Relaxed structures from a DFT study of a neutral Sb atom on Si's site in H-covered Si(001)-2×1, strained by −1.5% in its plane

They can include metastable forms, forms that only their symmetry keeps from distorting, and reference structures, such as a clean host or a free molecule. Many lattices were held, and may come from another functional. Learned potentials proposed many of the starting structures, and made any amorphous part.

A slab (48 H, 1 Sb and 223 Si atoms, net moment 1 μB), relaxed in r2SCAN+rVV10 with the first 64 atoms held:
272
Lattice="15.1441 0 0 0 15.1441 0 0 0 32.5" pbc="T T F"
H 1.122 1.893 6
H 2.664 1.893 6
H 4.908 1.893 6
H 6.45 1.893 6
H 8.694 1.893 6
H 10.236 1.893 6
H 12.48 1.893 6
H 14.022 1.893 6
H 1.122 5.679 6
H 2.664 5.679 6
H 4.908 5.679 6
H 6.45 5.679 6
H 8.694 5.679 6
H 10.236 5.679 6
H 12.48 5.679 6
H 14.022 5.679 6
H 1.122 9.465 6
H 2.664 9.465 6
H 4.908 9.465 6
H 6.45 9.465 6
H 8.694 9.465 6
H 10.236 9.465 6
H 12.48 9.465 6
H 14.022 9.465 6
H 1.122 13.251 6
H 2.664 13.251 6
H 4.908 13.251 6
H 6.45 13.251 6
H 8.694 13.251 6
H 10.236 13.251 6
H 12.48 13.251 6
H 14.022 13.251 6
Si 0 1.893 6.98
Si 3.786 1.893 6.98
Si 7.572 1.893 6.98
Si 11.358 1.893 6.98
Si 0 5.679 6.98
Si 3.786 5.679 6.98
Si 7.572 5.679 6.98
Si 11.358 5.679 6.98
Si 0 9.465 6.98
Si 3.786 9.465 6.98
Si 7.572 9.465 6.98
Si 11.358 9.465 6.98
Si 0 13.251 6.98
Si 3.786 13.251 6.98
Si 7.572 13.251 6.98
Si 11.358 13.251 6.98
Si 0 0 8.354
Si 3.786 0 8.354
Si 7.572 0 8.354
Si 11.358 0 8.354
Si 0 3.786 8.354
Si 3.786 3.786 8.354
Si 7.572 3.786 8.354
Si 11.358 3.786 8.354
Si 0 7.572 8.354
Si 3.786 7.572 8.354
Si 7.572 7.572 8.354
Si 11.358 7.572 8.354
Si 0 11.358 8.354
Si 3.786 11.358 8.354
Si 7.572 11.358 8.354
Si 11.358 11.358 8.354
Si 1.893 0 9.72
Si 5.679 0 9.726
Si 9.465 0 9.72
Si 13.251 0 9.726
Si 1.893 3.786 9.72
Si 5.679 3.786 9.726
Si 9.465 3.786 9.72
Si 13.251 3.786 9.725
Si 1.893 7.572 9.72
Si 5.679 7.572 9.726
Si 9.465 7.572 9.72
Si 13.251 7.572 9.726
Si 1.893 11.358 9.72
Si 5.679 11.358 9.726
Si 9.465 11.358 9.72
Si 13.251 11.358 9.726
Si 1.894 1.893 11.09
Si 5.68 1.893 11.1
Si 9.466 1.893 11.089
Si 13.251 1.894 11.1
Si 1.893 5.679 11.09
Si 5.679 5.679 11.1
Si 9.465 5.679 11.09
Si 13.251 5.679 11.1
Si 1.893 9.465 11.09
Si 5.679 9.465 11.1
Si 9.465 9.465 11.09
Si 13.251 9.465 11.1
Si 1.893 13.251 11.09
Si 5.679 13.251 11.1
Si 9.466 13.251 11.089
Si 13.251 13.251 11.1
Si 0.006 1.895 12.466
Si 3.781 1.893 12.467
Si 7.579 1.893 12.466
Si 11.352 1.893 12.467
Si 0.006 5.68 12.467
Si 3.78 5.679 12.467
Si 7.578 5.679 12.467
Si 11.352 5.678 12.467
Si 0.006 9.466 12.466
Si 3.78 9.465 12.467
Si 7.578 9.465 12.467
Si 11.352 9.464 12.467
Si 0.006 13.252 12.466
Si 3.781 13.251 12.467
Si 7.579 13.251 12.466
Si 11.352 13.251 12.467
Si 0.01 0.002 13.835
Si 3.778 0 13.838
Si 7.584 0 13.837
Si 11.349 0 13.838
Si 0.011 3.788 13.838
Si 3.776 3.786 13.839
Si 7.583 3.787 13.838
Si 11.349 3.786 13.839
Si 0.01 7.573 13.838
Si 3.776 7.572 13.839
Si 7.582 7.572 13.838
Si 11.348 7.571 13.839
Si 0.01 11.359 13.838
Si 3.776 11.358 13.839
Si 7.583 11.358 13.838
Si 11.348 11.357 13.839
Si 1.893 0.001 15.227
Si 5.682 0 15.19
Si 9.466 -0.001 15.232
Si 13.252 0 15.189
Si 1.893 3.787 15.232
Si 5.68 3.786 15.19
Si 9.465 3.785 15.232
Si 13.252 3.787 15.19
Si 1.893 7.573 15.231
Si 5.68 7.572 15.19
Si 9.465 7.571 15.232
Si 13.251 7.573 15.19
Si 1.892 11.359 15.231
Si 5.68 11.359 15.19
Si 9.465 11.357 15.232
Si 13.251 11.358 15.191
Si 1.893 1.891 16.61
Si 5.682 1.893 16.555
Si 9.466 1.892 16.614
Si 13.254 1.893 16.553
Si 1.892 5.68 16.613
Si 5.679 5.679 16.554
Si 9.465 5.678 16.614
Si 13.252 5.68 16.556
Si 1.892 9.466 16.613
Si 5.678 9.465 16.554
Si 9.465 9.463 16.614
Si 13.252 9.465 16.556
Si 1.892 13.254 16.609
Si 5.681 13.251 16.555
Si 9.466 13.251 16.614
Si 13.253 13.252 16.555
Si 3.817 1.892 17.952
Si 7.543 1.89 17.959
Si 11.391 1.892 17.954
Si 15.116 1.888 17.955
Si 3.817 5.682 17.956
Si 7.541 5.674 17.957
Si 11.389 5.681 17.958
Si 15.114 5.676 17.958
Si 3.816 9.47 17.955
Si 7.541 9.465 17.956
Si 11.389 9.466 17.957
Si 15.113 9.463 17.958
Si 7.543 13.249 17.959
Si 3.816 13.259 17.951
Si 11.39 13.254 17.955
Si 15.116 13.251 17.955
Si 3.83 0.004 19.33
Si 11.409 0.002 19.329
Si 3.826 3.786 19.324
Si 7.528 3.784 19.334
Si 11.411 3.785 19.326
Si 15.104 3.78 19.326
Si 3.825 7.577 19.328
Si 7.522 7.57 19.327
Si 11.405 7.573 19.332
Si 15.099 7.57 19.331
Si 3.824 11.368 19.322
Si 7.527 11.354 19.333
Si 11.409 11.361 19.327
Si 15.103 11.359 19.327
Si 7.527 15.141 19.334
Si 15.101 15.142 19.331
Si 1.894 0.001 20.613
Si 9.47 -0.001 20.609
Si 1.894 3.784 20.614
Si 9.473 3.774 20.609
Si 1.891 7.573 20.617
Si 9.46 7.571 20.61
Si 1.893 11.363 20.614
Si 9.47 11.366 20.611
Si 5.677 0.001 20.793
Si 13.254 -0.001 20.793
Si 5.672 3.772 20.785
Si 13.259 3.775 20.786
Si 5.676 7.574 20.789
Si 13.25 7.571 20.795
Si 5.671 11.376 20.782
Si 13.256 11.366 20.787
Si 9.484 5.677 21.946
Si 9.479 9.465 21.949
Si 1.893 1.892 21.954
Si 9.471 1.887 21.955
Si 1.889 5.678 21.951
Si 1.888 9.469 21.951
Si 1.893 13.254 21.954
Si 9.471 13.255 21.955
Si 5.67 1.889 22.206
Si 13.259 1.889 22.202
Si 5.629 5.672 22.18
Si 13.271 5.667 22.187
Si 5.626 9.477 22.178
Si 13.269 9.473 22.19
Si 5.669 13.257 22.206
Si 13.259 13.252 22.203
Si 7.671 1.865 23.448
Si 7.643 5.52 23.379
Si 11.282 5.635 23.45
Si 7.635 9.628 23.38
Si 7.671 13.281 23.448
Si 0.104 1.893 23.462
Si 3.679 1.888 23.464
Si 11.265 1.879 23.457
Si 0.105 5.677 23.464
Si 3.665 5.672 23.473
Si 0.104 9.474 23.464
Si 3.664 9.47 23.473
Si 11.278 9.501 23.45
Si 0.104 13.257 23.461
Si 3.679 13.254 23.464
Si 11.264 13.257 23.457
Si 0.692 0.003 24.707
Si 3.09 -0.001 24.71
Si 8.273 0 24.712
Si 8.277 3.723 24.717
Si 0.689 3.784 24.707
Si 3.087 3.776 24.712
Si 10.673 3.761 24.714
Si 0.686 7.575 24.702
Si 3.086 7.571 24.708
Si 10.889 7.566 24.692
Si 0.689 11.367 24.707
Si 3.087 11.367 24.712
Si 8.274 11.422 24.718
Si 10.67 11.376 24.714
Si 10.67 15.14 24.71
Sb 8.262 7.573 24.783
H 0.131 0.003 26.09
H 7.705 0.003 26.092
H 0.128 3.789 26.091
H 3.648 3.781 26.096
H 7.687 3.788 26.086
H 11.226 3.78 26.1
H 0.129 7.576 26.087
H 3.644 7.569 26.093
H 11.356 7.567 26.107
H 0.128 11.364 26.09
H 3.648 11.358 26.095
H 7.684 11.364 26.088
H 11.223 11.356 26.1
H 3.65 15.142 26.094
H 11.229 15.139 26.094
H 7.633 7.568 26.371

A slab (48 H, 1 Sb and 223 Si atoms, net moment 1 μB), relaxed in r2SCAN+rVV10 with the first 64 atoms held:
272
Lattice="15.1441 0 0 0 15.1441 0 0 0 32.5" pbc="T T F"
H 1.122 1.893 6
H 2.664 1.893 6
H 4.908 1.893 6
H 6.45 1.893 6
H 8.694 1.893 6
H 10.236 1.893 6
H 12.48 1.893 6
H 14.022 1.893 6
H 1.122 5.679 6
H 2.664 5.679 6
H 4.908 5.679 6
H 6.45 5.679 6
H 8.694 5.679 6
H 10.236 5.679 6
H 12.48 5.679 6
H 14.022 5.679 6
H 1.122 9.465 6
H 2.664 9.465 6
H 4.908 9.465 6
H 6.45 9.465 6
H 8.694 9.465 6
H 10.236 9.465 6
H 12.48 9.465 6
H 14.022 9.465 6
H 1.122 13.251 6
H 2.664 13.251 6
H 4.908 13.251 6
H 6.45 13.251 6
H 8.694 13.251 6
H 10.236 13.251 6
H 12.48 13.251 6
H 14.022 13.251 6
Si 0 1.893 6.98
Si 3.786 1.893 6.98
Si 7.572 1.893 6.98
Si 11.358 1.893 6.98
Si 0 5.679 6.98
Si 3.786 5.679 6.98
Si 7.572 5.679 6.98
Si 11.358 5.679 6.98
Si 0 9.465 6.98
Si 3.786 9.465 6.98
Si 7.572 9.465 6.98
Si 11.358 9.465 6.98
Si 0 13.251 6.98
Si 3.786 13.251 6.98
Si 7.572 13.251 6.98
Si 11.358 13.251 6.98
Si 0 0 8.354
Si 3.786 0 8.354
Si 7.572 0 8.354
Si 11.358 0 8.354
Si 0 3.786 8.354
Si 3.786 3.786 8.354
Si 7.572 3.786 8.354
Si 11.358 3.786 8.354
Si 0 7.572 8.354
Si 3.786 7.572 8.354
Si 7.572 7.572 8.354
Si 11.358 7.572 8.354
Si 0 11.358 8.354
Si 3.786 11.358 8.354
Si 7.572 11.358 8.354
Si 11.358 11.358 8.354
Si 1.893 0 9.721
Si 5.679 0 9.726
Si 9.465 0 9.72
Si 13.251 0.001 9.725
Si 1.893 3.786 9.721
Si 5.679 3.786 9.726
Si 9.465 3.785 9.72
Si 13.251 3.786 9.726
Si 1.893 7.572 9.721
Si 5.679 7.572 9.726
Si 9.465 7.571 9.72
Si 13.251 7.572 9.726
Si 1.893 11.358 9.721
Si 5.679 11.357 9.726
Si 9.465 11.357 9.72
Si 13.251 11.358 9.726
Si 1.893 1.892 11.09
Si 5.679 1.893 11.1
Si 9.465 1.893 11.09
Si 13.251 1.893 11.1
Si 1.893 5.679 11.09
Si 5.679 5.679 11.1
Si 9.465 5.678 11.09
Si 13.251 5.679 11.1
Si 1.893 9.465 11.09
Si 5.679 9.464 11.1
Si 9.465 9.464 11.09
Si 13.251 9.465 11.1
Si 1.893 13.251 11.09
Si 5.679 13.25 11.1
Si 9.464 13.25 11.089
Si 13.249 13.252 11.098
Si 0.006 1.892 12.468
Si 3.781 1.892 12.467
Si 7.578 1.893 12.468
Si 11.352 1.891 12.467
Si 0.006 5.679 12.467
Si 3.78 5.678 12.468
Si 7.578 5.679 12.467
Si 11.352 5.677 12.467
Si 0.006 9.465 12.467
Si 3.78 9.464 12.467
Si 7.578 9.464 12.467
Si 11.352 9.464 12.467
Si 3.781 13.249 12.467
Si 11.35 13.25 12.467
Si 0.003 13.251 12.464
Si 7.578 13.25 12.467
Si 7.583 -0.001 13.839
Si 0.009 3.786 13.839
Si 3.776 3.785 13.84
Si 7.582 3.786 13.839
Si 11.347 3.784 13.839
Si 0.009 7.571 13.839
Si 3.776 7.571 13.84
Si 7.582 7.571 13.839
Si 11.347 7.57 13.839
Si 0.008 11.36 13.837
Si 3.778 11.356 13.84
Si 7.582 11.357 13.839
Si 11.346 11.357 13.839
Si 0.009 15.142 13.838
Si 3.778 15.142 13.84
Si 11.346 15.142 13.839
Si 1.893 3.785 15.231
Si 5.679 3.784 15.191
Si 9.464 3.784 15.233
Si 13.25 3.785 15.191
Si 1.892 7.571 15.231
Si 5.679 7.571 15.191
Si 9.465 7.57 15.233
Si 13.25 7.569 15.191
Si 1.891 11.36 15.226
Si 5.681 11.356 15.193
Si 9.464 11.356 15.234
Si 13.249 11.356 15.19
Si 1.892 15.14 15.228
Si 5.681 15.142 15.193
Si 9.464 15.142 15.234
Si 13.25 15.142 15.19
Si 1.888 1.888 16.605
Si 5.68 1.892 16.557
Si 9.464 1.892 16.616
Si 13.249 1.891 16.554
Si 1.892 5.678 16.612
Si 5.678 5.678 16.555
Si 9.466 5.676 16.615
Si 13.249 5.676 16.557
Si 1.887 9.468 16.604
Si 5.68 9.463 16.558
Si 9.464 9.462 16.616
Si 13.248 9.461 16.554
Si 1.899 13.249 16.611
Si 5.683 13.249 16.559
Si 9.465 13.248 16.617
Si 13.253 13.248 16.554
Si 3.811 1.884 17.948
Si 3.808 9.476 17.946
Si 7.543 1.886 17.963
Si 11.388 1.891 17.96
Si 15.112 1.885 17.953
Si 3.817 5.679 17.957
Si 7.541 5.673 17.959
Si 11.387 5.676 17.963
Si 15.113 5.675 17.957
Si 7.542 9.459 17.964
Si 11.387 9.461 17.961
Si 15.111 9.462 17.953
Si 7.543 13.245 17.965
Si 11.391 13.248 17.956
Si 15.119 13.246 17.95
Si 3.823 13.252 17.961
Si 3.839 0.002 19.336
Si 3.814 3.775 19.318
Si 7.528 3.784 19.334
Si 11.401 3.784 19.337
Si 15.091 3.777 19.325
Si 3.812 7.584 19.313
Si 7.527 7.561 19.334
Si 11.399 7.567 19.339
Si 15.091 7.57 19.326
Si 7.531 11.349 19.339
Si 3.837 11.357 19.334
Si 11.41 11.356 19.33
Si 15.108 11.356 19.325
Si 7.533 15.14 19.34
Si 11.412 15.141 19.329
Si 15.108 15.135 19.324
Si 1.882 3.777 20.608
Si 9.462 3.768 20.626
Si 1.883 7.575 20.607
Si 9.459 7.572 20.629
Si 1.898 11.357 20.612
Si 9.475 11.352 20.614
Si 1.898 15.14 20.611
Si 9.476 15.136 20.614
Si 5.687 -0.001 20.803
Si 5.663 3.748 20.767
Si 13.251 3.779 20.794
Si 5.661 7.604 20.764
Si 13.25 7.568 20.795
Si 5.684 11.354 20.8
Si 13.263 11.36 20.783
Si 13.264 15.131 20.782
Si 1.898 1.887 21.95
Si 1.85 5.675 21.934
Si 1.898 9.464 21.95
Si 9.489 1.879 21.967
Si 9.532 5.667 21.958
Si 9.484 9.464 21.966
Si 1.899 13.248 21.952
Si 9.477 13.243 21.955
Si 5.498 5.68 22.08
Si 5.684 1.89 22.224
Si 13.275 1.875 22.184
Si 13.249 5.672 22.201
Si 5.678 9.462 22.22
Si 13.271 9.47 22.186
Si 5.681 13.248 22.206
Si 13.264 13.245 22.196
Si 7.698 1.841 23.467
Si 0.11 1.884 23.455
Si 3.682 1.884 23.463
Si 11.298 1.857 23.453
Si 0.086 5.676 23.464
Si 3.612 5.672 23.454
Si 11.282 5.666 23.503
Si 0.109 9.468 23.454
Si 3.681 9.462 23.465
Si 7.69 9.504 23.464
Si 11.292 9.478 23.453
Si 0.109 13.248 23.456
Si 3.688 13.246 23.46
Si 7.681 13.245 23.451
Si 11.274 13.239 23.453
Sb 7.576 5.666 23.644
Si 10.777 3.733 24.734
Si 0.679 3.779 24.699
Si 3.078 3.773 24.701
Si 0.679 7.573 24.699
Si 3.078 7.571 24.7
Si 10.764 7.599 24.73
Si 0.696 11.358 24.701
Si 3.095 11.356 24.704
Si 8.286 11.379 24.709
Si 10.683 11.358 24.705
Si 0.696 15.138 24.701
Si 3.094 15.135 24.704
Si 8.293 15.108 24.71
Si 10.688 15.123 24.705
Si 8.412 3.559 24.864
Si 8.398 7.778 24.855
H 0.135 -0.001 26.084
H 11.372 3.738 26.102
H 0.121 3.778 26.083
H 3.647 3.801 26.08
H 3.648 7.538 26.079
H 0.121 7.578 26.083
H 11.349 7.598 26.102
H 0.135 11.355 26.084
H 3.655 11.352 26.088
H 7.722 11.365 26.09
H 11.242 11.353 26.088
H 3.655 15.139 26.088
H 7.728 15.127 26.091
H 11.248 15.126 26.089
H 7.845 3.58 26.241
H 7.83 7.751 26.233

A slab (48 H, 1 Sb and 223 Si atoms, net moment 1 μB), relaxed in r2SCAN+rVV10 with the first 64 atoms held:
272
Lattice="15.1441 0 0 0 15.1441 0 0 0 32.5" pbc="T T F"
H 1.122 1.893 6
H 2.664 1.893 6
H 4.908 1.893 6
H 6.45 1.893 6
H 8.694 1.893 6
H 10.236 1.893 6
H 12.48 1.893 6
H 14.022 1.893 6
H 1.122 5.679 6
H 2.664 5.679 6
H 4.908 5.679 6
H 6.45 5.679 6
H 8.694 5.679 6
H 10.236 5.679 6
H 12.48 5.679 6
H 14.022 5.679 6
H 1.122 9.465 6
H 2.664 9.465 6
H 4.908 9.465 6
H 6.45 9.465 6
H 8.694 9.465 6
H 10.236 9.465 6
H 12.48 9.465 6
H 14.022 9.465 6
H 1.122 13.251 6
H 2.664 13.251 6
H 4.908 13.251 6
H 6.45 13.251 6
H 8.694 13.251 6
H 10.236 13.251 6
H 12.48 13.251 6
H 14.022 13.251 6
Si 0 1.893 6.98
Si 3.786 1.893 6.98
Si 7.572 1.893 6.98
Si 11.358 1.893 6.98
Si 0 5.679 6.98
Si 3.786 5.679 6.98
Si 7.572 5.679 6.98
Si 11.358 5.679 6.98
Si 0 9.465 6.98
Si 3.786 9.465 6.98
Si 7.572 9.465 6.98
Si 11.358 9.465 6.98
Si 0 13.251 6.98
Si 3.786 13.251 6.98
Si 7.572 13.251 6.98
Si 11.358 13.251 6.98
Si 0 0 8.354
Si 3.786 0 8.354
Si 7.572 0 8.354
Si 11.358 0 8.354
Si 0 3.786 8.354
Si 3.786 3.786 8.354
Si 7.572 3.786 8.354
Si 11.358 3.786 8.354
Si 0 7.572 8.354
Si 3.786 7.572 8.354
Si 7.572 7.572 8.354
Si 11.358 7.572 8.354
Si 0 11.358 8.354
Si 3.786 11.358 8.354
Si 7.572 11.358 8.354
Si 11.358 11.358 8.354
Si 1.893 0 9.72
Si 5.679 0 9.726
Si 9.465 0 9.72
Si 13.251 0.001 9.724
Si 1.893 3.786 9.72
Si 5.679 3.786 9.726
Si 9.465 3.786 9.72
Si 13.251 3.786 9.726
Si 1.893 7.573 9.72
Si 5.679 7.572 9.726
Si 9.465 7.572 9.72
Si 13.251 7.572 9.726
Si 1.893 11.359 9.72
Si 5.679 11.358 9.726
Si 9.465 11.358 9.721
Si 13.251 11.357 9.725
Si 1.894 1.893 11.09
Si 5.68 1.893 11.1
Si 9.466 1.893 11.09
Si 13.252 1.893 11.1
Si 1.893 5.679 11.09
Si 5.679 5.679 11.1
Si 9.466 5.679 11.09
Si 13.252 5.679 11.099
Si 1.893 9.466 11.09
Si 5.679 9.465 11.1
Si 9.465 9.465 11.09
Si 13.251 9.465 11.1
Si 1.894 13.252 11.09
Si 5.68 13.251 11.099
Si 9.466 13.251 11.09
Si 13.252 13.251 11.096
Si 0.007 1.894 12.467
Si 3.781 1.892 12.467
Si 7.579 1.893 12.467
Si 11.353 1.892 12.467
Si 0.006 5.681 12.467
Si 3.781 5.679 12.467
Si 7.578 5.679 12.467
Si 11.353 5.679 12.467
Si 0.006 9.467 12.467
Si 3.78 9.465 12.467
Si 7.578 9.466 12.467
Si 11.352 9.465 12.468
Si 0.005 13.253 12.464
Si 3.781 13.251 12.467
Si 7.578 13.251 12.467
Si 11.355 13.251 12.464
Si 0.01 0 13.838
Si 3.778 0 13.839
Si 7.583 0 13.839
Si 0.011 3.788 13.839
Si 3.777 3.786 13.838
Si 7.584 3.786 13.838
Si 11.35 3.786 13.839
Si 0.01 7.573 13.839
Si 3.776 7.572 13.838
Si 7.583 7.572 13.838
Si 11.349 7.571 13.839
Si 0.009 11.361 13.837
Si 3.777 11.358 13.839
Si 7.582 11.359 13.839
Si 11.35 11.36 13.838
Si 11.352 15.142 13.838
Si 5.681 -0.001 15.193
Si 13.253 0.001 15.192
Si 1.895 3.786 15.231
Si 5.681 3.784 15.19
Si 9.467 3.784 15.23
Si 13.253 3.787 15.191
Si 1.893 7.574 15.231
Si 5.679 7.574 15.189
Si 9.465 7.572 15.23
Si 13.252 7.573 15.192
Si 1.892 11.363 15.227
Si 5.68 11.359 15.193
Si 9.467 11.362 15.227
Si 13.252 11.358 15.192
Si 1.893 15.141 15.228
Si 9.468 15.14 15.227
Si 1.889 1.889 16.606
Si 5.682 1.894 16.559
Si 9.474 1.887 16.606
Si 13.253 1.895 16.557
Si 1.892 5.68 16.612
Si 5.68 5.679 16.552
Si 9.469 5.678 16.611
Si 13.252 5.679 16.556
Si 1.888 9.472 16.606
Si 5.68 9.464 16.557
Si 9.472 9.469 16.605
Si 13.252 9.465 16.557
Si 1.897 13.252 16.614
Si 5.681 13.251 16.561
Si 9.464 13.251 16.614
Si 13.253 13.252 16.555
Si 7.553 1.875 17.95
Si 3.809 9.483 17.949
Si 7.551 9.477 17.95
Si 3.81 1.882 17.95
Si 11.391 1.894 17.959
Si 15.117 1.891 17.959
Si 3.819 5.682 17.954
Si 7.541 5.676 17.954
Si 11.389 5.681 17.959
Si 15.116 5.677 17.96
Si 11.389 9.468 17.959
Si 15.115 9.465 17.959
Si 7.542 13.248 17.965
Si 15.118 13.25 17.955
Si 3.819 13.254 17.965
Si 11.388 13.253 17.954
Si 3.833 0.003 19.342
Si 11.404 0 19.33
Si 3.801 3.78 19.312
Si 7.561 3.773 19.311
Si 11.405 3.788 19.332
Si 15.101 3.785 19.333
Si 3.799 7.586 19.311
Si 7.559 7.579 19.312
Si 11.404 7.573 19.332
Si 15.099 7.57 19.332
Si 3.832 11.362 19.342
Si 7.528 11.356 19.342
Si 11.403 11.362 19.329
Si 15.102 11.359 19.329
Si 7.529 15.14 19.342
Si 15.103 15.14 19.329
Si 1.893 -0.001 20.618
Si 1.887 3.783 20.63
Si 9.474 3.781 20.63
Si 1.886 7.577 20.63
Si 9.473 7.575 20.629
Si 1.892 11.361 20.618
Si 9.469 11.359 20.618
Si 9.47 15.141 20.618
Si 5.682 3.629 20.701
Si 5.678 7.729 20.7
Si 13.253 3.783 20.793
Si 13.251 7.575 20.792
Si 5.68 11.37 20.807
Si 13.252 11.365 20.784
Si 5.681 15.132 20.807
Si 13.253 15.137 20.784
Si 1.887 1.889 21.963
Si 9.474 1.887 21.964
Si 1.852 5.681 21.968
Si 9.506 5.678 21.967
Si 1.886 9.471 21.963
Si 9.473 9.469 21.963
Si 1.892 13.252 21.959
Si 9.468 13.25 21.959
Si 5.681 1.859 22.244
Si 13.253 1.882 22.187
Si 13.251 5.679 22.196
Si 5.679 9.499 22.245
Si 13.251 9.476 22.186
Si 5.68 13.251 22.223
Si 13.252 13.251 22.198
Sb 5.679 5.679 22.266
Si 0.086 1.882 23.456
Si 3.668 1.888 23.479
Si 7.694 1.89 23.48
Si 11.275 1.876 23.457
Si 0.072 5.682 23.481
Si 11.286 5.676 23.48
Si 0.085 9.482 23.455
Si 3.666 9.468 23.48
Si 7.692 9.47 23.479
Si 11.274 9.476 23.456
Si 3.68 13.25 23.467
Si 11.263 13.248 23.458
Si 0.097 13.254 23.458
Si 7.68 13.252 23.467
Si 3.5 5.68 23.615
Si 7.859 5.679 23.614
Si 0.627 3.769 24.72
Si 10.735 3.764 24.72
Si 0.623 7.595 24.72
Si 10.733 7.589 24.72
Si 0.681 11.366 24.706
Si 3.079 11.366 24.715
Si 8.279 11.367 24.714
Si 10.678 11.361 24.707
Si 0.682 15.141 24.707
Si 3.081 15.134 24.715
Si 8.281 15.135 24.715
Si 10.679 15.135 24.707
Si 3.02 3.727 24.781
Si 8.341 3.727 24.781
Si 3.017 7.631 24.782
Si 8.34 7.631 24.78
H 0.12 0.002 26.089
H 0.044 3.768 26.094
H 11.318 3.76 26.093
H 0.039 7.6 26.093
H 11.316 7.59 26.093
H 0.118 11.363 26.089
H 3.636 11.359 26.1
H 7.721 11.361 26.098
H 11.24 11.356 26.089
H 3.638 15.14 26.099
H 7.723 15.143 26.099
H 11.241 15.137 26.089
H 3.577 3.73 26.164
H 7.784 3.732 26.164
H 3.574 7.626 26.165
H 7.782 7.629 26.163
